Relaxed crystal structures

BaCdBiSb (I4/mmm), relaxed in r2SCAN:
{"group": "I4/mmm", "cell": {"a": 4.658, "c": 24.705}, "sites": [["Ba", "4e", 0, 0, 0.1151], ["Cd", "4d", 0, 0.5, 0.25], ["Bi", "4c", 0, 0.5, 0], ["Sb", "4e", 0, 0, 0.3235]]}

CsRh2Sb2 (I4/mmm), relaxed in r2SCAN:
{"group": "I4/mmm", "cell": {"a": 4.192, "c": 15.98}, "sites": [["Cs", "2a", 0, 0, 0], ["Rh", "4d", 0, 0.5, 0.25], ["Sb", "4e", 0, 0, 0.3442]]}

KRh2Sb2 (I4/mmm), no spin, relaxed in r2SCAN:
{"group": "I4/mmm", "cell": {"a": 4.179, "c": 14.445}, "sites": [["K", "2a", 0, 0, 0], ["Rh", "4d", 0, 0.5, 0.25], ["Sb", "4e", 0, 0, 0.3549]]}

BaRh2Sb2 (I4/mmm), relaxed in r2SCAN:
{"group": "I4/mmm", "cell": {"a": 4.285, "c": 13.603}, "sites": [["Ba", "2a", 0, 0, 0], ["Rh", "4d", 0, 0.5, 0.25], ["Sb", "4e", 0, 0, 0.3578]]}

KIr2Sb2 (I4/mmm), no spin, relaxed in r2SCAN:
{"group": "I4/mmm", "cell": {"a": 4.178, "c": 14.528}, "sites": [["K", "2a", 0, 0, 0], ["Ir", "4d", 0, 0.5, 0.25], ["Sb", "4e", 0, 0, 0.3562]]}
